Relaxed structures from a DFT study of interstitial H in amorphous In-Ga-Zn oxide (In:Ga:Zn = 1:4:1)

They can include metastable forms and reference structures, such as a clean host or a free molecule. Learned potentials proposed many of the starting structures, and made any amorphous part.

A periodic cell (Ga48HIn12O102Zn12, charge +1), relaxed in r2SCAN:
175
Lattice="13.0809 0 0 0 13.0809 0 0 0 13.0809" pbc="T T T"
Zn 3.742 0.607 0.057
O 4.356 8.501 0.185
Ga 1.154 10.937 0.235
H 1.167 0.406 0.413
O 9.138 1.902 0.437
O 0.046 1.722 0.647
O 1.872 12.793 0.617
O 9.286 8.521 0.673
O 1.425 7.212 0.774
O 3.395 3.7 1.056
Ga 4.946 4.703 1.104
O 4.611 11.409 1.215
O 7.919 12.847 1.173
O 9.336 5.096 1.318
Zn 6.548 11.456 1.384
Ga 11.235 12.068 1.441
In 6.865 1.774 1.522
O 6.514 3.898 1.458
O 12.534 5.704 1.493
O 11.834 8.392 1.503
O 12.863 11.345 1.501
O 1.925 10.087 1.739
Ga 4.958 7.924 1.786
O 6.767 8.218 1.838
Ga 9.906 1.986 2.15
Ga 10.981 5.021 2.171
O 4.534 6.171 2.201
Ga 10.222 9.054 2.184
O 11.307 3.167 2.329
Ga 0.318 7.264 2.252
O 3.358 1.214 2.385
Ga 12.937 2.244 2.383
Ga 3.566 10.512 2.416
O 10.21 10.849 2.37
O 10.618 0.371 2.481
Ga 1.996 13.032 2.518
Zn 7.885 4.535 2.617
Ga 2.896 2.983 2.655
Zn 8.872 12.18 2.797
O 8.397 2.55 2.987
Zn 0.291 10.145 2.973
O 1.141 3.334 3.094
O 0.443 0.619 3.211
O 4.326 9.027 3.185
O 6.162 0.851 3.252
O 7.178 10.785 3.258
Ga 7.401 8.931 3.381
O 3.145 11.979 3.529
O 1.741 6.28 3.562
O 9.188 8.545 3.604
Ga 3.515 5.758 3.725
O 0.164 8.343 3.743
Ga 4.532 0.248 3.811
O 10.757 5.686 3.881
O 3.764 3.922 3.984
O 7.778 5.717 4.072
Zn 9.284 6.862 4.475
Zn 7.461 1.709 4.564
Zn 0.795 4.546 4.571
O 0.082 11.191 4.632
O 8.495 12.716 4.632
Ga 0.021 13.02 4.903
O 6.622 8.586 5.034
Ga 7.105 11.502 4.993
O 6.399 3.307 5.056
O 4.412 6.531 5.13
Ga 1.129 7.494 5.112
O 3.965 1.294 5.224
O 12.257 3.518 5.249
In 4.503 8.653 5.27
O 5.454 12.213 5.261
O 11.514 0.663 5.484
Ga 7.44 4.729 5.546
Ga 10.931 4.728 5.451
Ga 4.669 2.961 5.592
O 2.494 8.601 5.741
Ga 9.77 0.33 5.784
O 1.017 5.852 5.976
O 1.085 0.823 6.135
O 8.727 1.783 6.11
O 9.217 4.41 6.214
Ga 0.245 10.257 6.205
O 8.991 7.409 6.38
O 7.837 10.558 6.452
Ga 7.654 8.69 6.586
Ga 4.861 0.233 6.665
O 11.518 5.925 6.741
O 0.19 8.472 6.707
O 3.776 4.136 6.76
Ga 4.628 5.767 6.789
In 12.593 2.172 6.862
O 6.469 5.481 6.924
O 4.727 9.749 7.061
O 1.536 11.2 7.097
O 5.295 1.915 7.285
O 11.826 10.578 7.271
Ga 9.238 2.965 7.442
O 9.757 12.578 7.443
Ga 0.163 5.57 7.625
Ga 3.282 10.75 7.62
Ga 10.204 6.78 7.66
Zn 2.081 8.206 7.661
O 3.592 12.537 7.68
O 0.607 3.767 7.819
Ga 1.627 13.021 7.768
Ga 8.19 11.703 7.905
O 6.795 12.874 7.961
O 4.088 6.918 8.085
Ga 11.426 12.082 8.11
O 12.62 0.42 8.192
O 10.876 2.591 8.185
O 6.98 8.156 8.224
In 2.59 3.388 8.291
Zn 12.151 8.993 8.348
Ga 6.635 1.562 8.478
O 7.857 2.949 8.618
In 7.431 6.155 8.626
O 1.567 6.606 8.65
O 10.399 8.277 8.728
O 2.15 1.48 8.781
O 9.413 5.621 8.891
In 5.024 8.727 8.979
O 2.816 9.568 9.008
O 12.295 6.109 9.222
O 8.601 10.654 9.335
O 1.624 12.198 9.732
In 11.371 1.26 9.803
Ga 3.181 6.311 9.754
O 0.291 9.009 9.843
O 3.226 4.451 9.943
O 11.096 12.192 9.917
Ga 9.413 9.092 10.025
O 6.44 5.283 10.138
O 6.072 1.867 10.231
Ga 0.468 7.182 10.201
O 5.354 10.226 10.343
Ga 1.496 10.415 10.343
Zn 7.103 3.502 10.425
Ga 1.747 0.825 10.47
In 10.872 5.399 10.498
O 4.562 7.365 10.587
O 0.054 1.606 10.863
In 7.234 10.727 10.927
O 9.733 1.327 11.086
O 7.994 8.712 11.122
O 1.998 6.782 11.223
O 10.734 9.572 11.262
Ga 11.442 11.265 11.429
Ga 5.906 0.576 11.514
Ga 5.702 6.273 11.489
O 7.543 12.724 11.486
O 11.352 3.682 11.743
O 8.451 4.098 11.71
O 4.5 12.504 11.711
O 2.694 1.706 11.789
O 9.802 6.532 11.816
O 12.453 6.741 11.759
O 0.129 11.068 11.781
In 3.083 3.743 11.961
O 2.405 10.057 12.006
Ga 9.724 2.859 12.058
Ga 12.987 2.787 12.26
O 1.037 4.242 12.326
In 4.521 10.465 12.297
O 4.669 5.077 12.403
Ga 8.962 0.154 12.582
Zn 2.639 8.049 12.568
In 11.03 8.027 12.652
Ga 8.557 5.615 12.789
O 7.023 6.678 12.753
O 10.516 12.189 12.79
Ga 0.543 5.891 12.936
O 6.742 10.197 12.947
O 5.535 1.505 13.076
Ga 7.581 8.516 13.068

A periodic cell (Ga48HIn12O102Zn12, charge +1), relaxed in HSE06:
175
Lattice="13.0809 0 0 0 13.0809 0 0 0 13.0809" pbc="T T T"
O 5.544 1.466 0
O 4.333 8.505 0.196
Ga 1.157 10.966 0.231
H 1.173 0.439 0.429
O 9.164 1.888 0.421
O 0.054 1.745 0.633
O 1.873 12.825 0.629
O 9.278 8.517 0.665
O 1.4 7.209 0.784
O 3.38 3.7 1.063
Ga 4.93 4.696 1.114
O 4.619 11.393 1.196
O 7.919 12.851 1.171
O 9.328 5.094 1.331
Zn 6.556 11.443 1.368
Ga 11.228 12.053 1.433
In 6.845 1.76 1.534
O 6.482 3.874 1.483
O 12.513 5.7 1.504
O 11.806 8.372 1.499
O 12.851 11.327 1.481
O 1.932 10.127 1.736
Ga 4.947 7.923 1.785
O 6.753 8.213 1.833
Ga 9.906 1.97 2.135
Ga 10.968 5.005 2.187
O 4.524 6.17 2.205
Ga 0.28 7.271 2.245
Ga 10.204 9.046 2.177
O 11.303 3.154 2.331
O 3.363 1.238 2.436
Ga 12.942 2.248 2.37
Ga 3.578 10.52 2.407
O 10.203 10.837 2.354
O 10.617 0.358 2.466
Ga 2.02 13.053 2.527
Zn 7.871 4.519 2.619
Ga 2.891 2.999 2.672
Zn 8.873 12.173 2.793
O 8.394 2.53 2.963
Zn 0.309 10.161 2.973
O 1.132 3.334 3.098
O 0.452 0.623 3.2
O 4.324 9.033 3.183
O 6.162 0.851 3.263
O 7.174 10.777 3.257
Ga 7.385 8.927 3.374
O 3.171 11.988 3.516
O 1.744 6.273 3.58
O 9.169 8.531 3.587
Ga 3.515 5.76 3.738
O 0.172 8.347 3.73
Ga 4.536 0.262 3.832
O 10.748 5.67 3.896
O 3.756 3.929 4.003
O 7.781 5.694 4.085
Zn 9.273 6.859 4.476
Zn 7.466 1.719 4.56
Zn 0.783 4.552 4.578
O 0.096 11.206 4.629
O 8.508 12.694 4.631
Ga 0.022 13.032 4.893
O 6.608 8.589 5.029
Ga 7.11 11.498 4.988
O 6.4 3.308 5.077
O 4.412 6.531 5.144
Ga 1.13 7.495 5.101
O 3.978 1.294 5.252
O 12.249 3.528 5.277
In 4.495 8.647 5.264
O 5.472 12.223 5.271
O 11.518 0.659 5.482
Ga 10.925 4.734 5.476
Ga 4.678 2.956 5.622
Ga 7.439 4.728 5.564
O 2.497 8.59 5.73
Ga 9.778 0.314 5.773
O 0.986 5.868 5.981
O 1.076 0.829 6.134
O 8.745 1.771 6.092
O 9.214 4.399 6.231
Ga 0.26 10.275 6.199
O 8.981 7.419 6.383
O 7.827 10.551 6.451
Ga 7.635 8.688 6.582
Ga 4.883 0.229 6.679
O 0.2 8.494 6.695
O 3.788 4.128 6.79
Ga 4.627 5.767 6.799
O 11.5 5.933 6.764
In 12.594 2.173 6.866
O 6.467 5.48 6.938
O 4.711 9.73 7.058
O 1.561 11.214 7.075
O 5.324 1.904 7.291
O 11.854 10.601 7.269
Ga 9.242 2.939 7.432
O 9.761 12.558 7.426
Ga 0.152 5.58 7.633
Ga 3.289 10.754 7.621
Ga 10.189 6.803 7.667
Zn 2.081 8.204 7.653
O 3.607 12.536 7.682
O 0.602 3.778 7.818
Ga 1.65 13.029 7.751
Ga 8.196 11.694 7.898
O 6.807 12.865 7.968
O 4.072 6.914 8.088
Ga 11.432 12.096 8.102
O 12.617 0.433 8.191
O 10.877 2.575 8.178
O 6.955 8.145 8.213
In 2.57 3.41 8.302
Zn 12.165 9.007 8.333
Ga 6.648 1.545 8.492
O 7.879 2.918 8.621
In 7.42 6.165 8.634
O 1.555 6.614 8.655
O 10.409 8.303 8.72
O 2.155 1.495 8.762
O 9.4 5.669 8.913
In 5.009 8.716 8.975
O 2.815 9.578 9.002
O 12.296 6.113 9.24
O 8.594 10.656 9.336
O 1.63 12.211 9.719
In 11.373 1.258 9.796
Ga 3.168 6.317 9.761
O 0.297 9.022 9.841
O 11.109 12.195 9.909
O 3.198 4.459 9.956
Ga 9.435 9.117 10.024
O 6.453 5.271 10.136
O 6.101 1.847 10.242
Ga 0.466 7.198 10.207
Ga 1.5 10.43 10.34
Ga 1.736 0.843 10.444
Zn 7.123 3.493 10.415
O 5.362 10.187 10.353
In 10.872 5.413 10.497
O 4.576 7.338 10.574
O 0.051 1.626 10.847
In 7.231 10.708 10.923
O 9.747 1.323 11.076
O 8.026 8.72 11.119
O 1.996 6.808 11.22
O 10.751 9.579 11.269
Ga 11.456 11.274 11.424
Ga 5.931 0.555 11.517
Ga 5.7 6.245 11.486
O 7.557 12.695 11.493
O 11.348 3.687 11.722
O 8.45 4.084 11.73
O 4.526 12.482 11.689
O 2.696 1.718 11.757
O 9.82 6.51 11.838
O 12.453 6.761 11.768
O 0.142 11.097 11.772
Ga 9.731 2.851 12.046
In 3.066 3.751 11.97
O 2.403 10.076 12.005
Ga 12.982 2.8 12.245
O 1.029 4.254 12.331
In 4.522 10.45 12.293
O 4.668 5.057 12.409
Ga 8.97 0.149 12.581
In 11.017 8.029 12.649
Zn 2.61 8.065 12.587
O 7.032 6.67 12.733
Ga 8.562 5.604 12.795
O 10.519 12.185 12.783
Ga 0.517 5.894 12.948
O 6.737 10.178 12.933
Zn 3.738 0.593 13.075
Ga 7.58 8.505 13.056

A periodic cell (Ga48HIn12O102Zn12, charge +1), relaxed in r2SCAN:
175
Lattice="13.0809 0 0 0 13.0809 0 0 0 13.0809" pbc="T T T"
O 5.485 1.423 0.122
O 4.373 8.495 0.062
Ga 1.128 10.848 0.116
Zn 3.681 0.556 0.175
O 9.093 1.957 0.455
O 9.344 8.704 0.569
O 1.44 7.2 0.76
O 13.037 1.886 0.932
O 3.371 3.744 0.942
Ga 4.926 4.718 1.027
O 4.557 11.439 1.137
O 7.892 12.869 1.226
O 9.299 5.228 1.341
O 6.466 3.89 1.443
Zn 6.49 11.502 1.354
Ga 1.028 0.394 1.507
O 12.537 5.721 1.543
O 11.839 8.374 1.517
Ga 11.265 12.151 1.487
In 6.787 1.767 1.617
O 13.054 11.868 1.645
Ga 4.949 7.985 1.699
O 1.897 10.145 1.679
O 6.767 8.276 1.789
O 2.735 1.108 1.898
O 4.528 6.212 2.094
Ga 10.24 9.073 2.144
Ga 9.813 2.02 2.183
Ga 10.932 5.153 2.193
Ga 0.318 7.357 2.229
Ga 2.724 2.891 2.402
O 11.126 3.289 2.434
Ga 3.521 10.657 2.434
O 10.348 10.867 2.42
O 10.527 0.414 2.516
Zn 7.83 4.565 2.562
Ga 12.748 2.497 2.768
Zn 8.899 12.149 2.8
O 8.292 2.546 3.025
Zn 0.475 10.325 3.032
O 1.125 3.54 3.067
O 4.291 9.058 3.079
O 0.313 0.867 3.303
O 6.003 0.869 3.324
Ga 7.398 8.97 3.335
O 7.178 10.834 3.271
O 9.177 8.542 3.536
Ga 3.501 5.761 3.584
O 1.754 6.351 3.558
O 3.764 3.857 3.696
O 0.234 8.459 3.713
O 3.347 11.817 3.802
O 10.778 5.757 3.932
Ga 4.554 0.03 4.069
O 7.779 5.657 4.08
Zn 9.242 6.87 4.453
Zn 7.437 1.627 4.614
Zn 0.872 4.628 4.606
O 0.107 11.253 4.683
O 8.541 12.727 4.651
Ga 0.149 0.007 4.904
O 4.437 6.504 4.993
O 6.656 8.606 5.001
Ga 7.159 11.505 5.026
Ga 1.123 7.546 5.088
In 4.513 8.647 5.14
Ga 4.56 3.052 5.221
O 6.388 3.211 5.187
O 12.29 3.47 5.172
O 4.049 1.305 5.352
Ga 10.963 4.702 5.438
Ga 7.471 4.654 5.549
O 5.613 12.317 5.502
O 11.591 0.621 5.602
O 2.527 8.614 5.722
Ga 9.828 0.335 5.813
O 1.032 5.897 5.991
O 8.776 1.786 6.115
O 9.248 4.388 6.229
Ga 0.176 10.279 6.23
O 1.149 0.798 6.263
O 9.026 7.402 6.353
O 3.783 4.138 6.533
O 7.871 10.579 6.484
Ga 7.693 8.699 6.556
Ga 4.654 5.76 6.665
O 0.172 8.487 6.671
O 11.574 5.794 6.806
Ga 4.886 0.308 6.885
In 12.63 2.159 6.881
O 6.49 5.498 6.868
O 4.775 9.73 6.952
O 1.479 11.135 7.212
O 11.793 10.586 7.347
Ga 3.293 10.694 7.434
Ga 9.255 2.942 7.481
O 9.749 12.625 7.513
Ga 10.226 6.709 7.625
Zn 2.124 8.095 7.576
Ga 0.273 5.439 7.664
O 3.551 12.468 7.725
O 0.848 3.637 7.753
O 4.891 1.913 7.852
Ga 8.135 11.794 7.911
Ga 1.496 12.918 7.92
O 4.117 6.895 7.976
O 6.751 13.028 7.995
O 10.911 2.566 8.222
In 2.915 3.163 8.177
O 7.049 8.161 8.203
Ga 11.402 12.089 8.2
O 12.663 0.406 8.289
Zn 12.138 8.956 8.365
O 7.815 3.008 8.603
In 7.448 6.132 8.58
O 1.608 6.558 8.616
Ga 6.531 1.677 8.662
O 10.39 8.21 8.699
O 9.429 5.596 8.893
In 5.079 8.727 8.905
O 2.902 9.487 8.868
O 2.303 1.294 9.014
H 3.182 0.879 9.098
O 12.4 5.916 9.288
O 8.523 10.691 9.299
Ga 3.258 6.247 9.661
O 3.314 4.384 9.816
O 0.337 8.921 9.812
In 11.415 1.28 9.9
Ga 9.268 9.038 9.904
O 1.483 12.053 9.909
O 11.19 12.215 10.027
O 6.511 5.316 10.146
Ga 1.683 10.202 10.13
Ga 0.534 7.077 10.202
O 5.307 10.252 10.284
O 6.183 1.968 10.452
Zn 7.231 3.585 10.504
O 4.615 7.349 10.47
In 10.867 5.436 10.551
In 7.184 10.761 10.909
O 7.864 8.704 11.042
Ga 1.638 0.431 11.116
O 9.723 1.373 11.112
O 0.03 1.466 11.109
O 10.549 9.603 11.086
O 2.099 6.688 11.158
Ga 5.747 6.332 11.467
Ga 11.321 11.2 11.514
O 7.524 12.742 11.527
Ga 5.88 0.592 11.619
O 8.642 4.245 11.671
O 4.451 12.536 11.658
O 2.753 1.73 11.817
O 11.41 3.684 11.823
O 9.907 6.698 11.832
O 12.522 6.78 11.771
In 3.089 3.758 11.854
O 2.33 9.963 11.884
Ga 9.769 2.892 12.108
In 4.465 10.487 12.247
O 4.699 5.101 12.323
Ga 13.007 2.783 12.39
O 1.043 4.235 12.353
O 12.636 10.315 12.428
Zn 2.656 7.961 12.514
Ga 8.924 0.197 12.63
In 11.223 8.283 12.56
O 7.061 6.727 12.744
Ga 8.653 5.771 12.769
O 6.719 10.24 12.922
O 10.49 12.253 12.853
O 1.635 12.644 12.886
Ga 0.505 5.861 12.996
Ga 7.615 8.583 13.022

A periodic cell (Ga48HIn12O102Zn12, charge +1), relaxed in HSE06:
175
Lattice="13.0809 0 0 0 13.0809 0 0 0 13.0809" pbc="T T T"
O 5.501 1.41 0.127
O 4.356 8.498 0.076
Ga 1.139 10.868 0.11
Zn 3.678 0.585 0.152
O 9.121 1.942 0.44
O 9.338 8.688 0.57
O 1.424 7.192 0.771
O 13.033 1.895 0.9
O 3.359 3.749 0.945
Ga 4.914 4.714 1.037
O 4.579 11.408 1.137
O 7.896 12.873 1.228
Zn 6.508 11.487 1.344
O 9.289 5.224 1.356
Ga 1.024 0.404 1.486
O 6.437 3.875 1.478
O 12.51 5.729 1.546
O 11.822 8.373 1.51
Ga 11.268 12.145 1.476
In 6.776 1.76 1.63
O 13.056 11.883 1.629
Ga 4.941 7.982 1.704
O 1.906 10.176 1.677
O 6.757 8.271 1.79
O 2.718 1.127 1.878
O 4.519 6.208 2.103
Ga 10.227 9.072 2.14
Ga 9.814 2.01 2.169
Ga 10.917 5.143 2.212
Ga 0.292 7.363 2.222
Ga 2.712 2.9 2.405
O 11.123 3.281 2.435
Ga 3.537 10.655 2.433
O 10.351 10.862 2.403
O 10.529 0.407 2.498
Zn 7.82 4.556 2.573
Ga 12.752 2.498 2.718
Zn 8.909 12.147 2.8
O 8.293 2.533 3.005
Zn 0.488 10.334 3.03
O 1.111 3.539 3.066
O 4.29 9.052 3.087
O 0.301 0.877 3.28
O 6.011 0.871 3.334
Ga 7.388 8.965 3.335
O 7.185 10.825 3.279
O 9.165 8.534 3.524
Ga 3.5 5.757 3.598
O 1.754 6.335 3.575
O 3.746 3.852 3.712
O 0.243 8.457 3.701
O 3.379 11.821 3.792
O 10.766 5.744 3.949
Ga 4.577 0.026 4.088
O 7.783 5.642 4.1
Zn 9.235 6.873 4.46
Zn 7.441 1.641 4.612
Zn 0.844 4.629 4.612
O 0.117 11.271 4.675
O 8.559 12.705 4.654
Ga 0.138 0.026 4.885
O 4.438 6.495 5.008
O 6.645 8.609 5.001
Ga 7.173 11.501 5.028
Ga 1.125 7.544 5.079
In 4.507 8.634 5.141
Ga 4.56 3.051 5.231
O 6.385 3.221 5.193
O 12.278 3.493 5.219
O 4.065 1.303 5.358
Ga 10.952 4.715 5.471
O 5.637 12.327 5.513
O 11.589 0.628 5.597
Ga 7.469 4.655 5.572
O 2.531 8.596 5.713
Ga 9.834 0.324 5.808
O 0.998 5.91 5.996
O 8.781 1.772 6.106
O 1.133 0.811 6.248
Ga 0.188 10.298 6.217
O 9.242 4.373 6.251
O 9.012 7.413 6.361
O 7.866 10.573 6.49
O 3.792 4.128 6.555
Ga 7.673 8.699 6.559
Ga 4.653 5.755 6.679
O 0.183 8.51 6.655
O 11.552 5.816 6.83
Ga 4.897 0.311 6.892
In 12.63 2.164 6.884
O 6.487 5.492 6.891
O 4.757 9.713 6.951
O 1.496 11.151 7.19
O 11.813 10.603 7.335
Ga 3.3 10.703 7.44
Ga 9.255 2.913 7.478
O 9.756 12.608 7.502
Ga 10.209 6.738 7.637
Zn 2.118 8.1 7.571
Ga 0.262 5.45 7.672
O 3.561 12.472 7.721
O 0.84 3.649 7.758
O 4.91 1.905 7.859
Ga 8.143 11.787 7.913
Ga 1.5 12.929 7.896
O 4.105 6.888 7.983
O 6.767 13.015 8.006
O 10.909 2.54 8.218
In 2.894 3.186 8.189
O 7.015 8.153 8.194
Ga 11.411 12.095 8.191
O 12.668 0.408 8.28
Zn 12.152 8.969 8.343
O 7.83 2.974 8.61
In 7.434 6.147 8.594
O 1.597 6.566 8.619
Ga 6.538 1.656 8.674
O 10.395 8.243 8.691
O 9.413 5.649 8.918
In 5.062 8.724 8.909
O 2.898 9.499 8.866
H 3.19 0.888 9.048
O 2.314 1.303 8.973
O 12.399 5.925 9.303
O 8.521 10.696 9.31
Ga 3.246 6.254 9.665
O 3.292 4.392 9.827
O 0.345 8.934 9.802
In 11.422 1.268 9.892
Ga 9.292 9.062 9.911
O 1.494 12.064 9.903
O 11.215 12.208 10.018
O 6.517 5.306 10.146
Ga 1.687 10.214 10.132
Ga 0.532 7.095 10.204
O 5.314 10.226 10.3
O 6.207 1.942 10.461
Zn 7.237 3.575 10.493
In 10.87 5.446 10.547
O 4.628 7.328 10.461
In 7.182 10.745 10.91
O 7.893 8.709 11.04
Ga 1.637 0.438 11.105
O 9.742 1.361 11.102
O 0.035 1.482 11.085
O 10.567 9.6 11.104
O 2.095 6.713 11.153
Ga 5.745 6.308 11.466
Ga 11.336 11.201 11.512
O 7.533 12.717 11.541
Ga 5.898 0.575 11.63
O 8.628 4.223 11.693
O 4.471 12.524 11.674
O 2.758 1.744 11.783
O 11.403 3.687 11.794
O 12.525 6.8 11.778
In 3.078 3.766 11.861
O 9.923 6.664 11.859
O 2.337 9.977 11.882
Ga 9.772 2.88 12.088
O 4.699 5.086 12.331
In 4.47 10.48 12.255
Ga 13.001 2.796 12.36
O 1.036 4.247 12.357
O 12.658 10.336 12.418
Zn 2.636 7.974 12.53
Ga 8.931 0.187 12.634
In 11.205 8.269 12.567
O 7.07 6.721 12.727
Ga 8.652 5.75 12.778
O 10.494 12.245 12.847
O 6.727 10.222 12.914
O 1.634 12.662 12.872
Ga 0.484 5.865 13.003
Ga 7.617 8.571 13.013

A periodic cell (Ga48HIn12O102Zn12, charge -1), relaxed in r2SCAN:
175
Lattice="13.0809 0 0 0 13.0809 0 0 0 13.0809" pbc="T T T"
Ga 7.598 8.474 0.008
O 4.378 8.431 0.145
Ga 1.238 11.004 0.223
O 9.787 1.784 0.45
O 2.168 12.595 0.516
H 4.9 1.517 0.6
O 9.309 8.511 0.695
O 13.041 1.892 0.79
O 1.454 7.129 0.808
O 3.259 3.8 1.081
Ga 4.841 4.747 1.143
O 7.931 12.811 1.204
O 4.666 11.215 1.27
In 6.634 1.716 1.417
O 9.3 5.103 1.369
Zn 6.574 11.418 1.386
O 6.365 3.871 1.486
O 12.462 5.755 1.543
O 11.898 8.499 1.489
Ga 11.309 12.204 1.485
O 13.043 11.653 1.624
O 1.845 9.914 1.68
Ga 4.927 7.977 1.8
O 6.752 8.201 1.86
Ga 9.896 1.962 2.243
O 4.497 6.221 2.231
Ga 10.255 9.085 2.188
Ga 1.732 13.058 2.243
Ga 10.929 5.043 2.254
Ga 0.348 7.313 2.277
Ga 3.43 10.52 2.408
O 10.336 10.873 2.375
O 3.099 1.274 2.482
Ga 12.855 2.369 2.515
O 11.202 3.226 2.613
Zn 7.796 4.459 2.588
O 10.589 0.347 2.679
Ga 2.777 3.04 2.671
Zn 8.908 12.146 2.802
O 8.264 2.471 2.857
Zn 0.268 10.188 2.955
O 5.986 0.815 3.203
O 1.06 3.501 3.152
O 4.242 9.037 3.198
O 0.38 0.752 3.269
O 7.215 10.765 3.266
Ga 7.407 8.921 3.389
O 2.932 12.009 3.407
O 1.722 6.381 3.595
O 9.201 8.544 3.588
Ga 4.288 0.282 3.704
Ga 3.47 5.795 3.736
O 0.111 8.388 3.767
O 3.72 3.957 3.981
O 10.759 5.749 3.953
O 7.775 5.65 4.059
Zn 7.377 1.645 4.466
Zn 9.228 6.86 4.475
O 0.037 11.213 4.644
O 8.411 12.743 4.631
Zn 0.75 4.579 4.678
Ga 0.009 13.048 4.895
O 6.364 3.265 5.023
O 6.6 8.54 5.023
Ga 7.021 11.514 4.974
O 4.383 6.545 5.141
Ga 1.088 7.544 5.133
O 3.889 1.288 5.211
O 5.343 12.158 5.215
O 12.22 3.524 5.32
In 4.477 8.668 5.263
Ga 7.414 4.674 5.538
Ga 10.902 4.741 5.495
O 11.494 0.628 5.563
Ga 4.619 2.95 5.554
Ga 9.727 0.337 5.768
O 2.475 8.626 5.772
O 8.723 1.828 6.035
O 0.975 5.9 6.013
O 1.057 0.816 6.173
O 9.184 4.433 6.246
Ga 0.192 10.292 6.215
O 8.982 7.447 6.366
O 7.775 10.545 6.417
Ga 4.796 0.218 6.594
Ga 7.604 8.678 6.597
O 3.736 4.121 6.747
O 0.154 8.503 6.704
Ga 4.589 5.752 6.778
O 11.491 5.914 6.808
In 12.567 2.156 6.899
O 6.425 5.423 6.912
O 4.722 9.746 7.065
O 1.499 11.192 7.135
O 5.241 1.901 7.229
O 11.789 10.593 7.309
Ga 9.216 2.942 7.434
O 9.71 12.581 7.438
Ga 3.261 10.738 7.616
Ga 0.143 5.557 7.677
Ga 10.138 6.777 7.66
Zn 2.044 8.204 7.678
O 3.565 12.529 7.675
O 0.619 3.757 7.81
Ga 1.599 13.009 7.794
Ga 8.151 11.679 7.881
O 6.783 12.882 7.882
O 4.049 6.905 8.069
Ga 11.373 12.103 8.139
O 12.594 0.42 8.246
O 10.856 2.6 8.183
O 6.924 8.055 8.201
In 2.593 3.351 8.304
Ga 6.592 1.572 8.409
Zn 12.15 8.999 8.362
O 7.821 2.95 8.593
In 7.34 6.036 8.665
O 1.539 6.599 8.651
O 2.093 1.462 8.808
O 10.443 8.22 8.763
O 9.354 5.637 8.9
In 5.008 8.708 8.975
O 2.81 9.554 9.002
O 8.539 10.498 9.206
O 12.312 6.023 9.31
Ga 3.191 6.306 9.75
In 11.35 1.28 9.843
O 0.296 8.98 9.84
O 1.612 12.178 9.791
O 3.205 4.447 9.939
Ga 9.426 9.051 10.019
O 11.074 12.195 9.951
O 6.002 1.807 10.143
O 6.465 5.116 10.217
Ga 0.473 7.151 10.237
O 5.325 10.204 10.35
Ga 1.483 10.381 10.37
Ga 1.692 0.82 10.513
In 10.792 5.363 10.497
O 4.661 7.283 10.533
Zn 7.187 3.317 10.58
O 0.025 1.582 10.948
In 7.245 10.607 10.897
O 9.653 1.427 10.967
O 8.012 8.621 11.109
O 2.057 6.831 11.191
O 10.698 9.612 11.262
O 7.81 12.514 11.283
Ga 6.296 0.541 11.433
Ga 5.734 6.194 11.508
Ga 11.417 11.307 11.495
O 2.767 1.718 11.706
O 11.38 3.704 11.713
O 8.609 4.18 11.665
O 12.506 6.802 11.816
O 9.867 6.577 11.856
O 0.091 10.939 11.85
O 4.923 12.542 11.912
In 3.027 3.76 11.968
O 2.461 10.047 11.975
Ga 9.765 2.851 12.091
Ga 12.941 2.791 12.332
O 0.998 4.26 12.307
In 4.568 10.442 12.338
O 4.631 5.066 12.422
O 7.321 1.671 12.515
Ga 8.893 0.281 12.604
Zn 2.608 8.056 12.612
In 11.08 8.095 12.649
Ga 8.622 5.643 12.809
O 7.049 6.639 12.772
O 10.552 12.255 12.848
O 6.775 10.138 12.941
Zn 3.723 0.542 13.023
Ga 0.475 5.855 13.014
